Relaxed structures from a DFT study of these cases:
- bis(tert-butylimido)bis(dimethylamido)molybdenum adsorbed on a full inhibitor layer of acetylacetone (enol) (bound by Hacac → C5H7O2* + ½ H2; 3.3 per nm²) on bare Mo(110)
- the reaction [C5H7O2]* + Mo(NtBu)2(NMe2)2 → NMe2* + [C5H7O2]Mo(NtBu)2(NMe2)* (Mo(NtBu)2(NMe2)2 = bis(tert-butylimido)bis(dimethylamido)molybdenum) at a full inhibitor layer of acetylacetone (enol) (bound by Hacac → C5H7O2* + ½ H2; 3.3 per nm²) on bare Mo(110)
- the reaction Mo(NtBu)2(NMe2)2 → Mo(NtBu)2(NMe2)* + NMe2* (Mo(NtBu)2(NMe2)2 = bis(tert-butylimido)bis(dimethylamido)molybdenum) at a full inhibitor layer of acetylacetone (enol) (bound by Hacac → C5H7O2* + ½ H2; 3.3 per nm²) on bare Mo(110)
- the reaction Mo(NtBu)2(NMe2)2 → Mo(NtBu)(NMe2)2* + NtBu* (Mo(NtBu)2(NMe2)2 = bis(tert-butylimido)bis(dimethylamido)molybdenum) at a full inhibitor layer of acetylacetone (enol) (bound by Hacac → C5H7O2* + ½ H2; 3.3 per nm²) on bare Mo(110)
- bis(tert-butylimido)bis(dimethylamido)molybdenum adsorbed on a full inhibitor layer of acetylacetone (enol) (bound by Hacac → C5H7O2* + ½ H2; 3.3 per nm²), less one molecule per cell, on bare Mo(110)
- the reaction Mo(NtBu)2(NMe2)2 → Mo(NtBu)2(NMe2)* + NMe2* (Mo(NtBu)2(NMe2)2 = bis(tert-butylimido)bis(dimethylamido)molybdenum) at a full inhibitor layer of acetylacetone (enol) (bound by Hacac → C5H7O2* + ½ H2; 3.3 per nm²), less one molecule per cell, on bare Mo(110)
- the reaction [C5H7O2]* + Mo(NtBu)2(NMe2)2 → NMe2* + [C5H7O2]Mo(NtBu)2(NMe2)* (Mo(NtBu)2(NMe2)2 = bis(tert-butylimido)bis(dimethylamido)molybdenum) at a full inhibitor layer of acetylacetone (enol) (bound by Hacac → C5H7O2* + ½ H2; 3.3 per nm²), less one molecule per cell, on bare Mo(110)
- the reaction Mo(NtBu)2(NMe2)2 → Mo(NtBu)(NMe2)2* + NtBu* (Mo(NtBu)2(NMe2)2 = bis(tert-butylimido)bis(dimethylamido)molybdenum) at a full inhibitor layer of acetylacetone (enol) (bound by Hacac → C5H7O2* + ½ H2; 3.3 per nm²), less one molecule per cell, on bare Mo(110)

They can include metastable forms and reference structures, such as a clean host or a free molecule. Learned potentials proposed many of the starting structures, and made any amorphous part.

A slab (C37H65Mo89N4O10), relaxed in r2SCAN+rVV10 with the first 44 atoms held:
205
Lattice="12.9631 0 0 -6.1003 11.8623 0 0 0 30" pbc="T T F"
Mo 6.482 0 6
Mo 9.15 0.539 6
Mo 11.819 1.078 6
Mo 1.525 1.618 6
Mo 4.194 2.157 6
Mo 6.863 2.696 6
Mo 9.532 3.235 6
Mo -0.762 3.774 6
Mo 1.906 4.314 6
Mo 4.575 4.853 6
Mo 7.244 5.392 6
Mo -3.05 5.931 6
Mo -0.381 6.47 6
Mo 2.288 7.01 6
Mo 4.957 7.549 6
Mo 7.625 8.088 6
Mo -2.669 8.627 6
Mo 0 9.166 6
Mo 2.669 9.706 6
Mo 5.338 10.245 6
Mo -4.957 10.784 6
Mo -2.288 11.323 6
Mo 0 0 8.223
Mo 2.669 0.539 8.223
Mo 5.338 1.078 8.223
Mo 8.007 1.618 8.223
Mo 10.676 2.157 8.223
Mo 0.381 2.696 8.223
Mo 3.05 3.235 8.223
Mo 5.719 3.774 8.223
Mo 8.388 4.314 8.223
Mo -1.906 4.853 8.223
Mo 0.763 5.392 8.223
Mo 3.431 5.931 8.223
Mo 6.1 6.47 8.223
Mo 8.769 7.01 8.223
Mo -1.525 7.549 8.223
Mo 1.144 8.088 8.223
Mo 3.813 8.627 8.223
Mo 6.482 9.166 8.223
Mo -3.813 9.706 8.223
Mo -1.144 10.245 8.223
Mo 1.525 10.784 8.223
Mo 4.194 11.323 8.223
Mo 9.146 0.517 10.416
Mo 11.808 1.067 10.423
Mo 6.868 2.675 10.414
Mo 9.524 3.275 10.441
Mo -0.75 3.769 10.434
Mo 1.896 4.33 10.377
Mo 7.257 5.389 10.444
Mo 7.654 8.075 10.388
Mo -2.689 8.656 10.408
Mo 1.544 1.6 10.465
Mo 4.208 2.144 10.501
Mo 4.585 4.853 10.508
Mo -3.03 5.95 10.475
Mo -0.38 6.49 10.484
Mo 2.283 7.029 10.514
Mo 4.962 7.542 10.455
Mo -0.009 9.177 10.495
Mo 2.671 9.696 10.518
Mo 5.356 10.232 10.457
Mo -4.957 10.797 10.507
Mo -2.292 11.318 10.451
Mo 0.39 11.85 10.472
Mo 12.884 0.095 12.608
Mo 5.253 1.106 12.604
Mo 8.051 1.634 12.627
Mo 10.686 2.133 12.559
Mo 0.396 2.789 12.569
Mo 2.906 3.242 12.641
Mo 8.376 4.3 12.612
Mo 3.525 5.827 12.621
Mo 6.17 6.54 12.645
Mo 8.824 6.942 12.612
Mo -1.586 7.691 12.633
Mo 6.479 9.049 12.591
Mo 1.494 10.84 12.632
Mo 5.91 3.762 12.734
Mo 0.772 5.431 12.65
Mo 1.141 8.052 12.737
Mo 3.819 8.665 12.669
Mo -3.83 9.772 12.656
Mo -1.154 10.287 12.656
Mo 4.176 11.312 12.666
Mo 2.586 0.566 12.775
Mo -1.686 4.845 12.762
O 9.68 5.456 14.078
O 8.773 0.045 14.152
O 5.219 2.432 14.242
O -1.386 3.177 14.151
O 4.873 6.381 14.242
O 5.645 11.219 14.208
O 1.229 0.326 14.335
O 0.819 6.525 14.34
O 0.32 10.092 14.312
O 2.584 8.477 14.41
C 7.578 9.781 14.42
C 3.788 4.3 14.497
C 5.135 4.998 14.515
C 9.297 2.389 14.575
C 3.907 2.835 14.589
C -0.464 5.927 14.603
C -2.913 6.749 14.574
C 6.07 9.942 14.557
C 8.361 1.272 14.718
C 10.743 2.162 14.683
C -1.473 7.016 14.686
C -4.475 10.918 14.726
H 8.89 3.322 14.989
H 7.871 8.929 15.024
H 3.046 4.721 15.187
H -1.244 7.754 15.461
H 6.503 0.647 15.572
H 8.144 7.069 15.573
C 0.271 9.809 15.588
H -1.824 9.914 15.634
H -0.591 1.226 15.715
H 0.39 4.273 15.741
C 2.316 8.395 15.683
H 3.715 1.109 15.779
C 3.434 2.158 15.837
C 5.9 4.871 15.818
H 6.856 5.395 15.762
C 9.217 7.099 15.777
C 7.429 1.134 15.871
C 11.33 1.499 15.882
H 2.351 2.218 15.949
C -0.331 5.087 15.862
C 5.5 9.515 15.877
H 4.415 9.631 15.878
H 6.095 3.824 16.04
H 10.77 0.602 16.145
H -1.292 4.652 16.139
H 4.043 7.198 16.083
H -3.479 8.086 16.149
H 5.749 8.475 16.09
C 1.24 9.073 16.248
C -4.067 10.928 16.181
H 7.181 2.118 16.268
C -0.983 10.223 16.264
H -1.04 11.313 16.335
H -3.222 11.569 16.393
C 3.085 7.438 16.531
H 5.312 5.298 16.643
H 9.432 6.373 16.571
H 2.508 6.507 16.592
H -3.842 9.932 16.552
H 7.902 0.547 16.667
H 11.281 2.2 16.725
H 3.916 2.595 16.722
H 0.003 5.744 16.677
H 5.902 10.148 16.681
H -4.919 11.31 16.76
H 1.072 8.902 17.304
H -1.088 9.794 17.261
H 3.215 7.82 17.544
H 0.87 2.172 17.771
H 7.578 8.648 17.825
H 3.504 11.023 17.818
H 9.667 1.678 18.295
H 2.743 0.766 18.359
H 7.792 7.01 18.467
H 5.189 8.686 18.625
H 1.927 10.983 18.625
C 7.859 8.073 18.709
C 0.549 2.103 18.821
C 3.006 10.9 18.782
H -0.529 2.25 18.861
H -4.068 8.311 18.961
H 8.131 1.595 19.173
H 5.379 7.032 19.239
H 3.227 9.899 19.157
C 9.215 1.496 19.271
C 2.335 0.582 19.361
N 0.905 0.817 19.384
H 1.033 2.926 19.366
C 5.484 8.091 19.491
H -3.543 11.414 19.641
C 9.582 0.096 19.78
N 11.01 0.033 19.942
C 6.928 8.419 19.875
H 9.573 2.257 19.968
H 2.862 1.251 20.058
N 7.065 9.819 20.179
H 4.81 8.327 20.317
Mo 6.56 11.496 20.39
H 7.266 6.551 20.925
C 7.335 7.624 21.122
C 2.828 11.714 21.146
H 1.74 11.754 21.061
H 8.362 7.86 21.405
H 3.116 10.733 21.529
H 9.252 0.608 21.862
H 6.678 7.868 21.958
H 11.77 1.778 22.155
N 6.74 11.84 22.316
H -5.155 10.117 22.829
C 12.234 1.15 22.915
C -5.601 10.986 23.305
H 0.022 1.754 23.443
H 11.462 0.867 23.647
H -4.816 11.527 23.852
H 6.626 10.643 24.049

A slab (C37H65Mo89N4O10), relaxed in r2SCAN+rVV10 with the first 44 atoms held:
205
Lattice="12.9631 0 0 -6.1003 11.8623 0 0 0 30" pbc="T T F"
Mo 6.482 0 6
Mo 9.15 0.539 6
Mo 11.819 1.078 6
Mo 1.525 1.618 6
Mo 4.194 2.157 6
Mo 6.863 2.696 6
Mo 9.532 3.235 6
Mo -0.762 3.774 6
Mo 1.906 4.314 6
Mo 4.575 4.853 6
Mo 7.244 5.392 6
Mo -3.05 5.931 6
Mo -0.381 6.47 6
Mo 2.288 7.01 6
Mo 4.957 7.549 6
Mo 7.625 8.088 6
Mo -2.669 8.627 6
Mo 0 9.166 6
Mo 2.669 9.706 6
Mo 5.338 10.245 6
Mo -4.957 10.784 6
Mo -2.288 11.323 6
Mo 0 0 8.223
Mo 2.669 0.539 8.223
Mo 5.338 1.078 8.223
Mo 8.007 1.618 8.223
Mo 10.676 2.157 8.223
Mo 0.381 2.696 8.223
Mo 3.05 3.235 8.223
Mo 5.719 3.774 8.223
Mo 8.388 4.314 8.223
Mo -1.906 4.853 8.223
Mo 0.763 5.392 8.223
Mo 3.431 5.931 8.223
Mo 6.1 6.47 8.223
Mo 8.769 7.01 8.223
Mo -1.525 7.549 8.223
Mo 1.144 8.088 8.223
Mo 3.813 8.627 8.223
Mo 6.482 9.166 8.223
Mo -3.813 9.706 8.223
Mo -1.144 10.245 8.223
Mo 1.525 10.784 8.223
Mo 4.194 11.323 8.223
Mo 9.146 0.518 10.415
Mo 11.807 1.068 10.425
Mo 6.867 2.675 10.413
Mo 9.524 3.274 10.443
Mo -0.752 3.769 10.435
Mo 1.895 4.329 10.378
Mo 7.255 5.387 10.444
Mo 7.654 8.075 10.386
Mo -2.689 8.657 10.407
Mo 1.543 1.6 10.466
Mo 4.208 2.144 10.503
Mo 4.584 4.853 10.507
Mo -3.031 5.949 10.475
Mo -0.38 6.49 10.484
Mo 2.283 7.029 10.514
Mo 4.961 7.542 10.453
Mo -0.009 9.177 10.495
Mo 2.672 9.697 10.519
Mo 5.356 10.233 10.458
Mo -4.957 10.799 10.507
Mo -2.292 11.319 10.451
Mo 0.39 11.849 10.471
Mo 12.885 0.096 12.613
Mo 5.251 1.104 12.607
Mo 8.047 1.635 12.627
Mo 10.683 2.137 12.565
Mo 0.393 2.788 12.57
Mo 2.902 3.242 12.643
Mo 8.375 4.299 12.615
Mo 0.772 5.432 12.65
Mo 3.524 5.826 12.619
Mo 6.169 6.542 12.641
Mo 8.825 6.941 12.608
Mo -1.588 7.693 12.632
Mo 6.479 9.048 12.586
Mo 1.495 10.841 12.633
Mo 5.907 3.762 12.735
Mo 1.142 8.055 12.736
Mo 3.816 8.663 12.667
Mo -3.826 9.771 12.652
Mo -1.153 10.287 12.655
Mo 4.178 11.318 12.668
Mo 2.584 0.566 12.779
Mo -1.687 4.847 12.764
O 9.679 5.461 14.079
O 8.774 0.047 14.152
O 5.208 2.432 14.241
O -1.397 3.186 14.161
O 4.873 6.373 14.236
O 5.649 11.206 14.21
O 1.234 0.319 14.344
O 0.816 6.536 14.334
O 0.318 10.097 14.313
O 2.582 8.491 14.412
C 7.588 9.773 14.408
C 3.776 4.298 14.505
C 5.125 4.989 14.512
C 9.285 2.396 14.575
C 3.896 2.833 14.593
C -0.467 5.937 14.599
C -2.916 6.757 14.572
C 6.081 9.93 14.555
C 8.354 1.273 14.717
C 10.73 2.178 14.697
C -1.477 7.025 14.689
C -4.464 10.909 14.724
H 8.867 3.328 14.983
H 7.883 8.919 15.006
H 3.036 4.721 15.197
H -1.249 7.76 15.467
H 6.514 0.612 15.577
H 8.135 7.079 15.559
C 0.268 9.818 15.59
H -1.826 9.916 15.623
H 3.664 1.087 15.748
H -0.603 1.232 15.702
H 0.406 4.292 15.726
H 6.85 5.398 15.738
C 2.317 8.409 15.686
C 3.422 2.144 15.833
C 5.9 4.866 15.808
C 9.207 7.108 15.771
C 7.426 1.127 15.871
C 11.318 1.495 15.883
C -0.321 5.099 15.855
C 5.521 9.495 15.877
H 4.438 9.627 15.893
H 2.344 2.241 15.968
H 6.109 3.821 16.031
H 4.015 7.165 16.035
H 10.767 0.585 16.114
H -1.274 4.652 16.141
H -3.487 8.092 16.146
H 5.76 8.451 16.078
C -4.079 10.897 16.188
H 7.151 2.107 16.255
C 1.238 9.084 16.252
C -0.991 10.227 16.259
H -1.053 11.317 16.331
C 3.097 7.457 16.532
H -3.801 9.904 16.53
H -3.289 11.589 16.451
H 5.319 5.288 16.641
H 9.418 6.379 16.56
H 7.912 0.559 16.677
H 3.936 2.545 16.718
H 0.012 5.757 16.669
H 2.49 6.554 16.671
H 5.938 10.117 16.679
H -4.974 11.198 16.746
H 11.263 2.163 16.755
H 9.851 4.099 17.35
H 1.066 8.911 17.308
H -1.1 9.798 17.255
H 8.137 4.523 17.525
H 3.309 7.874 17.518
H 0.707 1.354 17.646
H 3.753 11.426 17.902
H 8.714 2.91 17.993
H 0.791 3.696 18.038
C 8.966 3.972 17.976
H 3.034 9.97 18.609
C 0.584 1.16 18.72
H -0.024 0.264 18.844
H -2.38 6.05 18.763
C 3.764 10.767 18.772
H 4.756 10.32 18.853
H 8.896 6.572 18.952
H 1.586 0.962 19.13
H 8.076 0.976 19.07
C 0.679 3.521 19.117
N -0.041 2.29 19.369
C 9.238 4.47 19.398
C 9.683 5.939 19.371
H 0.152 4.374 19.548
H 1.688 3.486 19.554
H 1.274 11.371 19.777
C 8.121 0.294 19.921
H 7.166 4.936 19.852
N 10.302 3.687 19.966
C 3.422 11.552 20.042
N 10.498 0.732 20.209
H 7.653 3.281 20.269
C 7.976 4.322 20.255
Mo 11.267 2.295 20.432
H -3.059 6.284 20.382
H 7.873 0.853 20.824
H 2.765 9.81 21.165
H 8.176 4.635 21.281
C 3.487 10.624 21.262
H 4.486 10.195 21.357
H 3.265 11.183 22.172
N 11.656 2.518 22.348
H 12.264 0.517 22.522
H -1.899 4.516 22.527
C 12.13 1.403 23.142
C -1.522 3.705 23.146
H 0.131 1.637 23.615
H -0.588 4.035 23.622
H 11.418 1.156 23.944
H 10.716 3.512 23.952

A slab (C32H58Mo89N4O8), relaxed in r2SCAN+rVV10 with the first 44 atoms held:
191
Lattice="12.9631 0 0 -6.1003 11.8623 0 0 0 30" pbc="T T F"
Mo 6.482 0 6
Mo 9.15 0.539 6
Mo 11.819 1.078 6
Mo 1.525 1.618 6
Mo 4.194 2.157 6
Mo 6.863 2.696 6
Mo 9.532 3.235 6
Mo -0.762 3.774 6
Mo 1.906 4.314 6
Mo 4.575 4.853 6
Mo 7.244 5.392 6
Mo -3.05 5.931 6
Mo -0.381 6.47 6
Mo 2.288 7.01 6
Mo 4.957 7.549 6
Mo 7.625 8.088 6
Mo -2.669 8.627 6
Mo 0 9.166 6
Mo 2.669 9.706 6
Mo 5.338 10.245 6
Mo -4.957 10.784 6
Mo -2.288 11.323 6
Mo 0 0 8.223
Mo 2.669 0.539 8.223
Mo 5.338 1.078 8.223
Mo 8.007 1.618 8.223
Mo 10.676 2.157 8.223
Mo 0.381 2.696 8.223
Mo 3.05 3.235 8.223
Mo 5.719 3.774 8.223
Mo 8.388 4.314 8.223
Mo -1.906 4.853 8.223
Mo 0.763 5.392 8.223
Mo 3.431 5.931 8.223
Mo 6.1 6.47 8.223
Mo 8.769 7.01 8.223
Mo -1.525 7.549 8.223
Mo 1.144 8.088 8.223
Mo 3.813 8.627 8.223
Mo 6.482 9.166 8.223
Mo -3.813 9.706 8.223
Mo -1.144 10.245 8.223
Mo 1.525 10.784 8.223
Mo 4.194 11.323 8.223
Mo 9.156 0.515 10.421
Mo 11.816 1.07 10.437
Mo 6.864 2.672 10.428
Mo 9.523 3.267 10.448
Mo -0.75 3.768 10.441
Mo 1.894 4.337 10.387
Mo 7.631 8.071 10.418
Mo -2.693 8.634 10.389
Mo 1.557 1.609 10.459
Mo 4.217 2.156 10.503
Mo 4.582 4.856 10.512
Mo 7.256 5.388 10.455
Mo -3.039 5.941 10.486
Mo -0.388 6.486 10.499
Mo 2.27 7.006 10.464
Mo 4.966 7.544 10.465
Mo -0.008 9.165 10.474
Mo 2.673 9.701 10.485
Mo 5.362 10.252 10.453
Mo -4.96 10.806 10.5
Mo -2.267 11.322 10.45
Mo 0.403 11.855 10.461
Mo 3.739 8.594 12.54
Mo 0.017 0.076 12.614
Mo 8.061 1.615 12.649
Mo 10.693 2.113 12.566
Mo 0.4 2.791 12.579
Mo 2.898 3.261 12.65
Mo 8.357 4.299 12.608
Mo 3.472 5.883 12.647
Mo 8.827 6.949 12.644
Mo -1.599 7.718 12.644
Mo -3.806 9.744 12.588
Mo -1.133 10.326 12.601
Mo 1.474 10.766 12.62
Mo 2.611 0.572 12.74
Mo 5.266 1.086 12.655
Mo 5.894 3.761 12.741
Mo 0.75 5.448 12.673
Mo 6.132 6.525 12.686
Mo 1.147 8.114 12.699
Mo 6.517 9.078 12.657
Mo 4.193 11.308 12.668
Mo -1.7 4.843 12.773
O 9.672 5.444 14.079
O 5.799 10.882 14.051
O 2.652 11.852 14.136
O -1.381 3.128 14.181
O 5.161 2.452 14.271
O 4.819 6.445 14.272
O 0.811 6.603 14.329
O 1.423 0.206 14.395
C 3.768 4.358 14.488
C 5.111 5.065 14.524
C 9.325 2.304 14.626
C 3.858 2.89 14.621
C -0.457 5.974 14.618
C 7.792 9.688 14.613
C -4.18 10.778 14.6
C 8.366 1.207 14.739
C 10.771 2.076 14.683
C -2.945 6.703 14.652
C -1.513 7.02 14.701
C 6.338 9.762 14.693
H 8.938 3.243 15.038
H 3.031 4.806 15.169
H 8.145 8.828 15.163
H 2.029 9.134 15.195
H -1.297 7.803 15.437
H -2.258 11.293 15.457
H 6.572 0.422 15.585
H -0.527 1.053 15.573
H 4.477 9.267 15.607
H 0.458 4.353 15.75
H 8.138 6.927 15.724
H -2.773 9.649 15.749
C -3.13 10.676 15.685
C 11.398 1.308 15.797
C 5.861 4.924 15.832
H 6.815 5.448 15.793
C 7.416 1.054 15.874
H 3.389 1.219 15.9
C 3.337 2.301 15.899
C -0.305 5.126 15.867
C 9.213 6.933 15.909
C 5.543 9.274 15.856
H 10.84 0.39 15.989
H 2.293 2.584 16.045
H 6.056 3.875 16.048
H 3.356 7.295 15.977
H 0.618 8.468 16.018
H -1.248 4.637 16.113
H 5.83 8.256 16.121
H 7.025 2.025 16.174
C 1.485 9.125 16.163
H -3.475 7.865 16.399
H 1.14 10.138 16.36
H 5.259 5.344 16.65
H 9.442 6.117 16.608
H 7.915 0.597 16.74
H 11.374 1.918 16.71
H 3.925 2.678 16.747
H -0.026 5.782 16.702
H 5.673 9.922 16.733
H -3.536 10.97 16.663
H 2.076 6.569 16.955
C 2.871 7.329 16.96
N 2.337 8.651 17.226
H 5.487 0.331 17.729
H 3.609 7.052 17.715
H -1.162 9.749 17.882
H 11.253 0.193 18.538
C 5.471 0.417 18.817
H 9.508 0.433 18.754
Mo 2.423 9.446 19.021
C -1.251 9.858 18.966
H 4.472 0.737 19.122
H 6.19 1.184 19.112
N 1.062 10.563 19.076
H 6.162 9.912 19.224
H -2.283 10.129 19.206
C 4.296 11.839 19.192
N 4.116 10.411 19.344
H -1.019 8.897 19.428
H 2.417 5.489 19.536
C -0.278 10.934 19.464
C 5.296 9.773 19.889
H 0.159 6.543 19.981
H 5.132 8.704 20.016
N 2.329 8.096 20.134
H 10.593 0.461 20.161
C 2.738 5.758 20.544
H 3.815 5.935 20.528
H 5.564 10.2 20.867
C 0.488 6.766 20.997
C 1.999 7.015 21.02
C -0.348 11.049 20.989
H 2.533 4.917 21.211
H -0.048 7.65 21.346
H -1.357 11.32 21.308
H 0.348 11.812 21.343
H -0.075 10.097 21.448
H 0.226 5.924 21.643
C 2.451 7.386 22.437
H 3.526 7.572 22.454
H 1.941 8.291 22.77
H 2.224 6.577 23.135

A slab (C32H58Mo89N4O8), relaxed in r2SCAN+rVV10 with the first 44 atoms held:
191
Lattice="12.9631 0 0 -6.1003 11.8623 0 0 0 30" pbc="T T F"
Mo 6.482 0 6
Mo 9.15 0.539 6
Mo 11.819 1.078 6
Mo 1.525 1.618 6
Mo 4.194 2.157 6
Mo 6.863 2.696 6
Mo 9.532 3.235 6
Mo -0.762 3.774 6
Mo 1.906 4.314 6
Mo 4.575 4.853 6
Mo 7.244 5.392 6
Mo -3.05 5.931 6
Mo -0.381 6.47 6
Mo 2.288 7.01 6
Mo 4.957 7.549 6
Mo 7.625 8.088 6
Mo -2.669 8.627 6
Mo 0 9.166 6
Mo 2.669 9.706 6
Mo 5.338 10.245 6
Mo -4.957 10.784 6
Mo -2.288 11.323 6
Mo 0 0 8.223
Mo 2.669 0.539 8.223
Mo 5.338 1.078 8.223
Mo 8.007 1.618 8.223
Mo 10.676 2.157 8.223
Mo 0.381 2.696 8.223
Mo 3.05 3.235 8.223
Mo 5.719 3.774 8.223
Mo 8.388 4.314 8.223
Mo -1.906 4.853 8.223
Mo 0.763 5.392 8.223
Mo 3.431 5.931 8.223
Mo 6.1 6.47 8.223
Mo 8.769 7.01 8.223
Mo -1.525 7.549 8.223
Mo 1.144 8.088 8.223
Mo 3.813 8.627 8.223
Mo 6.482 9.166 8.223
Mo -3.813 9.706 8.223
Mo -1.144 10.245 8.223
Mo 1.525 10.784 8.223
Mo 4.194 11.323 8.223
Mo 9.156 0.517 10.421
Mo 11.816 1.071 10.437
Mo 6.864 2.673 10.43
Mo 9.524 3.267 10.449
Mo -0.75 3.768 10.442
Mo 1.894 4.338 10.386
Mo 7.63 8.07 10.417
Mo -2.692 8.633 10.39
Mo -2.267 11.322 10.448
Mo 1.557 1.609 10.459
Mo 4.216 2.157 10.503
Mo 4.582 4.857 10.513
Mo 7.256 5.388 10.454
Mo -3.038 5.942 10.488
Mo -0.388 6.485 10.501
Mo 2.27 7.007 10.463
Mo 4.967 7.544 10.464
Mo -0.008 9.165 10.474
Mo 2.673 9.702 10.486
Mo 5.36 10.253 10.452
Mo -4.96 10.806 10.498
Mo 0.402 11.856 10.461
Mo 3.74 8.594 12.541
Mo 0.012 0.075 12.611
Mo 10.692 2.114 12.571
Mo 0.401 2.791 12.579
Mo 8.36 4.303 12.608
Mo 3.47 5.887 12.647
Mo 8.818 6.948 12.644
Mo 6.52 9.079 12.649
Mo -3.804 9.745 12.583
Mo -1.132 10.327 12.602
Mo 1.471 10.763 12.62
Mo 2.61 0.567 12.739
Mo 5.263 1.088 12.656
Mo 8.062 1.615 12.65
Mo 2.901 3.263 12.651
Mo 5.894 3.764 12.74
Mo 0.749 5.45 12.672
Mo 6.132 6.519 12.692
Mo -1.602 7.72 12.651
Mo 1.148 8.116 12.696
Mo 4.193 11.315 12.669
Mo -1.696 4.838 12.774
O 9.681 5.448 14.082
O 5.797 10.876 14.051
O 2.646 11.853 14.134
O -1.384 3.123 14.19
O 5.158 2.46 14.27
O 4.811 6.462 14.275
O 0.827 6.608 14.329
O 1.414 0.214 14.391
C 3.771 4.37 14.487
C 5.11 5.083 14.527
C 9.322 2.3 14.636
C 3.857 2.903 14.622
C -0.438 5.977 14.619
C -2.928 6.71 14.647
C 7.797 9.691 14.602
C -4.181 10.788 14.59
C 8.36 1.206 14.741
C 10.768 2.071 14.691
C -1.495 7.021 14.704
C 6.344 9.757 14.683
H 8.936 3.241 15.046
H 3.033 4.823 15.164
H 8.156 8.835 15.153
H 2.225 9.027 15.268
H -1.277 7.802 15.442
H -2.267 11.315 15.45
H 6.551 0.428 15.562
H 12.425 1.014 15.559
H 4.492 9.209 15.585
H 0.476 4.35 15.74
H 8.153 6.947 15.714
H -2.765 9.664 15.732
C -3.133 10.688 15.673
C 11.4 1.3 15.8
C 5.86 4.942 15.835
H 6.806 5.482 15.803
C 5.555 9.246 15.84
C 7.398 1.047 15.867
H 3.354 1.232 15.891
C 3.334 2.315 15.9
C -0.281 5.127 15.865
C 9.228 6.95 15.9
H 10.819 0.403 16.026
H 6.073 3.894 16.039
H 2.301 2.627 16.06
H -1.225 4.644 16.119
H 5.87 8.237 16.106
H 0.768 8.495 16.109
H 7.015 2.018 16.179
C 1.653 9.139 16.211
H 3.451 7.236 16.306
H 1.33 10.177 16.273
H -3.457 7.883 16.387
H 9.451 6.136 16.603
H 7.893 0.574 16.725
H 11.418 1.928 16.702
H 3.941 2.666 16.746
H 5.251 5.344 16.656
H 0.011 5.781 16.697
H 5.667 9.9 16.713
H -3.542 10.972 16.653
H 2.078 6.683 17.268
C 2.919 7.392 17.254
N 2.455 8.763 17.354
H -0.894 11.83 17.509
H -1.177 9.33 17.665
H 3.589 7.156 18.08
H 9.754 1.613 18.373
H 5.564 11.83 18.444
C 4.981 0.056 18.573
H 3.908 0.23 18.689
C -1.419 9.429 18.725
H -2.502 9.538 18.832
N 3.547 11.445 18.933
H 5.516 0.923 18.966
H 8.182 1.076 18.997
Mo 2.358 9.86 18.985
C 9.258 0.966 19.111
H 5.237 10.201 19.059
N 0.719 10.466 19.12
H -1.104 8.518 19.237
C 4.965 11.253 19.164
C -0.694 10.646 19.317
H 9.541 1.333 20.11
H 5.255 11.577 20.175
N 2.882 8.791 20.278
H 2.367 6.19 20.49
H 4.109 6.472 20.646
C -1.015 10.779 20.808
H -2.083 10.953 20.955
C 3.147 6.571 21.152
H -0.462 11.615 21.238
H -0.733 9.87 21.339
C 2.877 8.039 21.502
H 0.727 7.806 21.55
H 4.958 8.494 21.906
H 3.167 5.961 22.059
C 1.523 8.171 22.202
C 3.992 8.576 22.408
H 1.322 9.217 22.438
H 3.814 9.627 22.641
H 1.51 7.594 23.13
H 4.034 8.013 23.343
